Relaxed crystal structures

ZnBe2Te3 (P63/mmc), relaxed in r2SCAN+rVV10:
{"group": "P6_3/mmc", "cell": {"a": 4.189, "c": 21.422}, "sites": [["Zn", "2c", "1/3", "2/3", 0.25], ["Be", "4f", "1/3", "2/3", 0.5407], ["Te", "2d", "1/3", "2/3", 0.75], ["Te", "4f", "1/3", "2/3", 0.0769]]}

ZnBe2Te3 (Cc), relaxed in r2SCAN+rVV10:
{"group": "Cc", "cell": {"a": 12.229, "b": 7.061, "c": 7.847, "beta": 121.05}, "sites": [["Zn", "4a", 0, 0.0864, 0], ["Be", "4a", 0.335, 0.0801, -0.0012], ["Be", "4a", 0.6676, 0.0813, 0.0078], ["Te", "4a", 0.138, 0.0951, 0.3869], ["Te", "4a", 0.457, 0.0658, 0.3655], ["Te", "4a", 0.7831, 0.0914, 0.3766]]}

ZnBe2Te3 (Cc), relaxed in r2SCAN+rVV10:
{"group": "Cc", "cell": {"a": 12.255, "b": 7.061, "c": 13.392, "beta": 90.01}, "sites": [["Zn", "4a", 0, -0.0017, 0], ["Be", "4a", 0.3393, -0.0005, -0.0003], ["Be", "4a", 0.6697, -0.0011, -0.0003], ["Te", "4a", 0.9925, 0.0095, 0.1952], ["Te", "4a", 0.3452, 0.0095, 0.1823], ["Te", "4a", 0.6688, 0.9859, 0.1824], ["Zn", "4a", 0.1715, 0.8342, 0.249], ["Be", "4a", 0.5028, 0.8399, 0.249], ["Be", "4a", 0.8322, 0.8317, 0.2493], ["Te", "4a", 0.179, 0.8273, 0.4438], ["Te", "4a", 0.504, 0.8525, 0.4335], ["Te", "4a", 0.826, 0.8239, 0.4339]]}

ZnBe2Te3 (P31), relaxed in r2SCAN+rVV10:
{"group": "P3_1", "cell": {"a": 7.086, "c": 10.015}, "sites": [["Zn", "3a", 0.2244, 0.1139, 0], ["Be", "3a", 0.5495, 0.775, 0.0015], ["Be", "3a", 0.8872, 0.4449, 0.0019], ["Te", "3a", 0.239, 0.1087, 0.2596], ["Te", "3a", 0.5384, 0.7586, 0.2472], ["Te", "3a", 0.889, 0.4604, 0.248]]}

ZnBe2Te3 (C2), relaxed in r2SCAN+rVV10:
{"group": "C2", "cell": {"a": 12.897, "b": 5.786, "c": 12.273, "beta": 108.2}, "sites": [["Zn", "2a", 0, 0, 0], ["Zn", "4c", 0.3349, -0.0015, 0.4441], ["Be", "4c", 0.3322, -0.0009, 0.1104], ["Be", "4c", 0.666, -0.0005, 0.2195], ["Be", "4c", -0.0036, -0.0024, 0.3273], ["Te", "4c", 0.6739, 0.2368, 0.0575], ["Te", "4c", -0.0004, 0.2651, 0.1727], ["Te", "4c", 0.3309, 0.2597, 0.2684], ["Te", "4c", 0.6574, 0.2494, 0.3763], ["Te", "2b", 0, 0.2131, 0.5]]}

ZnBe2Te3 (I-4m2), relaxed in r2SCAN+rVV10:
{"group": "I-4m2", "cell": {"a": 4.082, "c": 227.061}, "sites": [["Zn", "2a", 0, 0, 0], ["Zn", "4e", 0, 0, 0.5141], ["Zn", "4e", 0, 0, 0.0282], ["Zn", "4e", 0, 0, 0.5424], ["Zn", "4e", 0, 0, 0.0565], ["Zn", "4e", 0, 0, 0.5706], ["Zn", "4e", 0, 0, 0.0847], ["Be", "4e", 0, 0, 0.5979], ["Be", "4e", 0, 0, 0.11], ["Be", "4e", 0, 0, 0.6222], ["Be", "4e", 0, 0, 0.1344], ["Be", "4e", 0, 0, 0.6465], ["Be", "4e", 0, 0, 0.1587], ["Be", "4e", 0, 0, 0.6709], ["Be", "4e", 0, 0, 0.1831], ["Be", "4e", 0, 0, 0.6952], ["Be", "4e", 0, 0, 0.2074], ["Be", "4e", 0, 0, 0.7196], ["Be", "4e", 0, 0, 0.2317], ["Be", "4e", 0, 0, 0.7439], ["Te", "4f", 0, 0.5, 0.0071], ["Te", "4f", 0, 0.5, 0.5212], ["Te", "4f", 0, 0.5, 0.0353], ["Te", "4f", 0, 0.5, 0.5494], ["Te", "4f", 0, 0.5, 0.0635], ["Te", "4f", 0, 0.5, 0.5777], ["Te", "4f", 0, 0.5, 0.0918], ["Te", "4f", 0, 0.5, 0.604], ["Te", "4f", 0, 0.5, 0.1161], ["Te", "4f", 0, 0.5, 0.6283], ["Te", "4f", 0, 0.5, 0.1405], ["Te", "4f", 0, 0.5, 0.6526], ["Te", "4f", 0, 0.5, 0.1648], ["Te", "4f", 0, 0.5, 0.677], ["Te", "4f", 0, 0.5, 0.1891], ["Te", "4f", 0, 0.5, 0.7013], ["Te", "4f", 0, 0.5, 0.2135], ["Te", "4f", 0, 0.5, 0.7257], ["Te", "4f", 0, 0.5, 0.2378], ["Te", "2d", 0, 0.5, 0.75]]}

ZnBe2Te3 (C2), relaxed in r2SCAN+rVV10:
{"group": "C2", "cell": {"a": 12.893, "b": 5.787, "c": 8.189, "beta": 108.15}, "sites": [["Zn", "4c", 0.1663, 0, 0.087], ["Be", "4c", 0.5021, 0.001, 0.2588], ["Be", "4c", 0.8357, 0.004, 0.4222], ["Te", "2a", 0, 0.7183, 0], ["Te", "4c", 0.8432, 0.2478, 0.1838], ["Te", "4c", 0.1684, 0.2674, 0.3457], ["Te", "2b", 0, 0.7569, 0.5]]}

ZnBe2Te3 (C2), relaxed in r2SCAN+rVV10:
{"group": "C2", "cell": {"a": 12.902, "b": 5.792, "c": 16.341, "beta": 108.25}, "sites": [["Zn", "4c", 0.0019, 0, 0.3747], ["Zn", "4c", 0.1654, 0.4995, 0.0422], ["Be", "4c", 0.0036, 0.0007, 0.1291], ["Be", "4c", 0.1656, 0.4985, 0.7887], ["Be", "4c", 0.1677, 0.4995, 0.2923], ["Be", "4c", 0.1692, 0.5, 0.5428], ["Te", "2a", 0, 0.7844, 0], ["Te", "2b", 0, 0.7217, 0.5], ["Te", "4c", 0.0007, 0.734, 0.2449], ["Te", "4c", 0.1573, 0.2493, 0.907], ["Te", "4c", 0.1693, 0.2378, 0.1741], ["Te", "4c", 0.1737, 0.2588, 0.6673], ["Te", "4c", 0.1753, 0.2655, 0.4195]]}
